Relaxed surfaces of AgLi3Nb4O12 (Im-3)

Miller indices refer to the conventional cell with roughly a = 7.5 Å. A slab's termination, or an adsorbate's site, needn't be the most stable one. Unless it was free, the lattice is the bulk crystal's, which may come from another functional.

A (211) slab (4 Ag, 12 Li, 16 Nb and 48 O atoms), relaxed in r2SCAN with the first 31 atoms held:
80
Lattice="6.5606 0 0 0 10.7134 0 0 0 28.0278" pbc="T T F"
O 2.676 1.619 11.705
O 2.156 4.336 12.007
Nb 1.093 2.678 12.272
Li 4.374 2.678 12.272
O 4.405 5.956 12.25
Nb 1.093 8.035 12.272
Li 4.374 8.035 12.272
O 4.342 10.115 12.295
O 0.031 1.021 12.538
O 6.072 3.737 12.839
O 0.489 6.377 13.185
O 2.676 8.073 13.473
O 0.031 9.094 13.575
Ag 2.187 0 13.819
Nb 5.467 0 13.819
Li 2.187 5.357 13.819
Nb 5.467 5.357 13.819
O 4.342 1.619 14.062
O 1.698 2.64 14.165
O 3.885 4.336 14.452
O 4.863 6.976 14.798
O 4.342 9.693 15.1
O 0.031 0.599 15.343
Li 0 2.678 15.365
Nb 3.28 2.678 15.365
O 6.529 4.758 15.387
Li 0 8.035 15.365
Nb 3.28 8.035 15.365
O 2.218 6.377 15.631
O 1.698 9.094 15.932
O 2.676 1.021 16.278
O 1.853 10.7 6.476
Ag 3.896 10.624 7.278
Nb 0.694 0.295 7.783
O 6.526 2.075 7.808
O 5.849 9.709 7.945
O 3.654 2.344 8.251
O 0.488 7.377 8.613
Li 1.847 2.954 8.939
Li 2.376 7.654 9.114
Nb 5.159 2.494 9.206
Nb 5.512 8.059 9.226
O 2.135 4.801 9.304
O 4.295 6.651 9.285
O 1.649 0.341 9.35
O 3.724 9.279 9.563
Ag 0.005 5.246 10.045
O 4.967 0.925 10.185
O 4.585 3.958 10.312
O 0.461 2.727 10.441
Nb 3.157 5.348 10.694
Li 0.217 0.277 10.838
Nb 3.252 10.629 10.806
O 2.127 7.047 10.954
O 6.026 8.234 11.025
O 1.721 9.736 11.52
O 4.928 2.789 16.563
O 2.267 3.732 16.664
Nb 1.109 5.224 16.889
Ag 4.407 5.467 16.853
Nb 1.141 10.67 16.98
O 0.012 6.995 17.067
O 3.94 8.031 17.247
Li 4.137 10.521 17.26
O 6.01 9.77 17.7
O 6.518 4.452 18.149
O 0.53 1.637 18.175
Nb 5.471 2.611 18.352
O 2.399 5.867 18.383
Nb 5.783 8.017 18.388
O 2.216 10.156 18.365
Li 2.352 8.225 18.455
O 4.324 1.304 18.793
Li 2.471 1.213 19.043
O 0.636 7.96 19.536
O 4.421 3.854 19.648
O 4.662 7.025 19.747
Nb 3.536 5.505 19.819
Li 0.938 6.651 20.782
O 2.442 5.638 21.218

A (100) slab (3 Ag, 9 Li, 12 Nb and 36 O atoms), relaxed in r2SCAN with the first 24 atoms held:
60
Lattice="7.5755 0 0 0 7.5755 0 0 0 26.1433" pbc="T T F"
Nb 1.894 1.894 11.178
Nb 5.682 1.894 11.178
Nb 1.894 5.682 11.178
Nb 5.682 5.682 11.178
O 0 2.29 11.628
O 2.345 3.788 11.574
O 5.231 3.788 11.574
O 0 5.285 11.628
Ag 0 0 13.072
Li 3.788 0 13.072
O 2.29 1.443 13.072
O 5.285 1.443 13.072
Li 0 3.788 13.072
Li 3.788 3.788 13.072
O 2.29 6.132 13.072
O 5.285 6.132 13.072
O 0 2.29 14.515
O 0 5.285 14.515
O 2.345 3.788 14.569
O 5.231 3.788 14.569
Nb 1.894 1.894 14.966
Nb 5.682 1.894 14.966
Nb 1.894 5.682 14.966
Nb 5.682 5.682 14.966
O 4.314 2.478 6.911
O 4.314 5.097 6.911
O 6.032 0 7.78
O 3.52 0 8.076
Ag 2.672 3.788 8.053
Nb 4.803 1.472 8.222
Nb 4.803 6.104 8.222
Li 0.002 0 9.287
O 6.134 2.373 9.306
O 6.134 5.203 9.306
O 1.529 2.286 9.394
Li 0.078 3.788 9.369
O 1.529 5.289 9.394
Li 2.895 0 9.674
O 3.899 1.487 10.376
O 3.899 6.088 10.376
O 1.476 0 10.817
O 6.172 0 10.793
O 1.476 0 15.326
O 6.172 0 15.351
O 3.899 1.487 15.767
O 3.899 6.088 15.767
Li 2.895 0 16.469
O 1.529 2.286 16.75
O 1.529 5.289 16.75
O 6.134 2.373 16.837
Li 0.078 3.788 16.774
O 6.134 5.203 16.837
Li 0.002 0 16.857
Nb 4.803 1.472 17.922
Nb 4.803 6.104 17.922
O 3.52 0 18.068
Ag 2.672 3.788 18.09
O 6.032 0 18.364
O 4.314 2.478 19.232
O 4.314 5.097 19.232

A (110) slab (2 Ag, 6 Li, 8 Nb and 24 O atoms), relaxed in r2SCAN with the first 16 atoms held:
40
Lattice="6.5606 0 0 -2.1869 6.1854 0 0 0 24.8945" pbc="T T F"
O 6.072 0.346 11.127
Nb 1.093 1.546 11.089
Li 4.374 1.546 11.089
O 2.676 2.747 11.05
Li 0 4.639 11.089
Nb 3.28 4.639 11.089
O 2.156 0.243 12.148
O 4.863 4.072 12.148
O 0.489 2.459 12.747
O 2.218 4.905 12.747
O 4.405 1.524 13.168
Ag 0 0 13.767
Nb 3.28 0 13.767
Nb -1.093 3.093 13.767
Li 2.187 3.093 13.767
O -0.031 4.661 14.366
O 0.107 2.115 7.425
O 2.415 5.38 7.425
O -0.356 4.891 7.813
Ag 2.197 3.085 7.867
Li -2.009 6.06 8.255
O 4.072 1.76 8.405
Nb -0.984 3.108 8.434
Nb 1.115 6.077 8.434
O 1.607 0.835 9.402
O 4.122 4.392 9.402
O -0.152 2.9 10.083
O 1.589 5.362 10.083
O 2.018 1.321 14.751
O 3.801 3.843 14.751
O -0.554 2.267 15.391
O 2.052 5.952 15.391
Li 0.152 4.532 16.338
Nb 1.247 1.514 16.448
Nb 3.362 4.505 16.448
Li 4.564 1.412 16.581
O 6.501 0.042 16.83
O 1.674 3.455 16.782
O 2.592 0.811 17.343
O 4.473 3.472 17.343

A (321) slab (6 Ag, 18 Li, 24 Nb and 72 O atoms), relaxed in r2SCAN with the first 50 atoms held:
120
Lattice="6.5606 0 0 -2.1869 16.365 0 0 0 27.8587" pbc="T T F"
Nb 1.093 4.091 11.613
Li 4.374 4.091 11.613
O 2.218 10.596 11.561
Li 0 12.274 11.613
Nb 3.28 12.274 11.613
O 4.342 13.952 11.666
O 4.863 6.824 11.787
O 6.072 2.969 12.042
O 2.218 7.807 12.08
O 0.031 15.496 12.211
O 1.698 13.206 12.37
Li 2.187 1.169 12.625
Nb 5.467 1.169 12.625
Nb 1.093 9.351 12.625
Ag 4.374 9.351 12.625
O 0.489 5.496 12.881
O 2.156 3.207 13.04
O -0.031 10.896 13.171
O 2.676 15.733 13.209
O 3.885 11.878 13.464
O 4.405 4.751 13.585
Li 2.187 6.429 13.638
Nb 5.467 6.429 13.638
Nb 1.093 14.612 13.638
Li 4.374 14.612 13.638
O -0.031 8.107 13.69
O 0.489 0.98 13.812
O 4.405 1.963 14.105
O -0.489 13.49 14.067
O 2.218 9.651 14.235
O 3.885 7.362 14.395
Ag 0 3.507 14.65
Nb 3.28 3.507 14.65
Nb -1.093 11.689 14.65
Li 2.187 11.689 14.65
O 0.489 16.017 14.906
O 2.156 13.727 15.065
O 2.156 5.051 15.195
O 4.863 9.889 15.233
O -0.489 6.034 15.489
O 4.405 15.271 15.61
Nb 1.093 0.584 15.662
Li 4.374 0.584 15.662
O 2.156 2.263 15.715
Li 0 8.767 15.662
Nb 3.28 8.767 15.662
O 0.489 11.5 15.836
O 1.698 7.645 16.092
O 4.405 12.483 16.13
O 4.405 3.807 16.26
O -0.343 4.759 7.259
O 1.477 13.419 7.31
Ag 1.155 6.178 7.888
Ag 2.277 15.344 7.982
O 4.662 11.115 8.233
Li 4.196 12.958 8.412
O 4.717 0.96 8.773
Nb 5.291 4.844 8.807
Nb 1.143 12.557 8.84
O 4.256 6.368 8.925
O 0.645 10.707 8.895
O 4.448 14.739 9
O 4.148 3.449 9.296
O 2.007 0.275 9.464
Li 0.158 1.429 9.54
O 1.725 7.43 9.489
Nb -1.246 10.152 9.582
Nb 3.298 1.636 9.712
O 2.803 12.587 9.714
Li 1.844 9.435 9.76
O 3.992 8.86 9.923
O 0.059 13.52 9.979
O 1.609 2.827 10.216
O -0.101 5.071 10.259
Nb -1.237 15.196 10.507
Nb 3.203 7.005 10.565
Li 0.05 7.117 10.791
O 0.061 9.108 10.985
O 4.951 11.374 10.954
O 6.432 0.349 11.11
O 2.686 5.239 11.114
O 3.811 1.449 11.47
O 6.105 1.386 16.463
Li 4.317 5.749 16.515
Nb 3.317 14.044 16.58
Ag 0.036 14.161 16.638
Nb 1.061 5.848 16.721
O 2.634 10.204 16.923
O 4.452 7.946 17.053
O 2.157 15.528 17.17
O 0.482 4.11 17.305
O 1.8 0.066 17.483
Nb 1.119 11.214 17.588
O 2.775 5.74 17.768
Li 4.07 11.208 17.844
O 2.333 12.656 17.85
Nb 5.47 3.075 17.967
O 0.162 6.815 18.099
O 4.44 14.413 18.227
O 0.364 9.604 18.328
O 3.761 1.881 18.374
Li 0.06 0.303 18.466
Li 1.797 2.9 18.477
Nb 3.535 0.063 18.657
Nb 5.334 8.297 18.695
O -0.241 12.249 18.694
O 0.028 2.1 18.981
O 4.993 4.468 19.128
O 4.3 9.754 19.122
Ag 2.293 8.642 19.411
Nb 3.176 5.506 19.596
Nb -0.974 13.805 19.551
O 2.76 16.087 19.745
Li -0.034 5.803 19.762
O 4.827 7.042 19.947
O 0.207 15.218 19.859
O 2.34 4 19.971
O 1.968 6.684 20.337
O 4.54 13.583 20.965
Li 3.115 14.787 20.959
